Relaxed structures from a DFT study of the aqueous oxidation of the Ge-H bond of Ge(SiH3)3-H (a cluster model of SiGe) by H2O2; 3 further explicit waters, one-step oxidation

They can include metastable forms and fragments. Learned potentials proposed many of the starting structures.

The reactants' complex (1 Ge, 18 H, 5 O and 3 Si atoms, singlet), relaxed in B3LYP-D4 in a continuum of water:
27
pbc="F F F"
Si -1.78 0.017 1.15
Ge -0.736 1.564 -0.345
Si 1.156 2.57 0.717
Si -2.298 3.252 -1
H -0.265 0.818 -1.612
O -0.788 -2.479 -1.526
O 0.334 -2.813 -2.372
O 2.123 -0.967 -1.558
O 0.147 -3.533 0.772
O 2.057 -1.557 1.157
H -2.529 0.775 2.186
H -0.767 -0.826 1.833
H -2.735 -0.865 0.43
H 0.7 3.444 1.83
H 2.056 1.528 1.279
H 1.93 3.397 -0.246
H -1.669 4.221 -1.935
H -3.48 2.65 -1.67
H -2.766 3.993 0.201
H -0.529 -2.891 -0.656
H 1.005 -2.115 -2.126
H 1.716 -0.094 -1.674
H 2.137 -1.11 -0.583
H -0.492 -3.517 1.501
H 0.823 -2.858 1.011
H 2.91 -1.8 1.551
H 1.742 -0.805 1.685

The products' complex (1 Ge, 18 H, 5 O and 3 Si atoms, singlet), relaxed in B3LYP-D4 in a continuum of water:
27
pbc="F F F"
Si -1.151 0.834 -1.4
Ge -1.119 0.24 0.93
Si -2.749 -1.44 1.47
Si -1.174 2.162 2.361
H 1.811 0.559 0.958
O 2.556 1.17 0.702
O 0.533 -0.496 1.316
O 1.788 -1.684 -2.548
O 0.857 -2.733 -0.205
O 2.807 0.79 -1.984
H -2.467 1.448 -1.718
H -0.964 -0.37 -2.249
H -0.076 1.813 -1.701
H -4.115 -0.928 1.192
H -2.647 -1.808 2.906
H -2.507 -2.652 0.644
H -1.081 1.747 3.785
H -0.03 3.054 2.04
H -2.445 2.902 2.149
H 2.237 2.057 0.927
H 0.673 -1.323 0.787
H 2.141 -0.778 -2.352
H 1.024 -1.532 -3.124
H 1.172 -2.378 -1.076
H -0.031 -3.08 -0.381
H 2.248 1.454 -2.417
H 2.708 0.971 -1.013
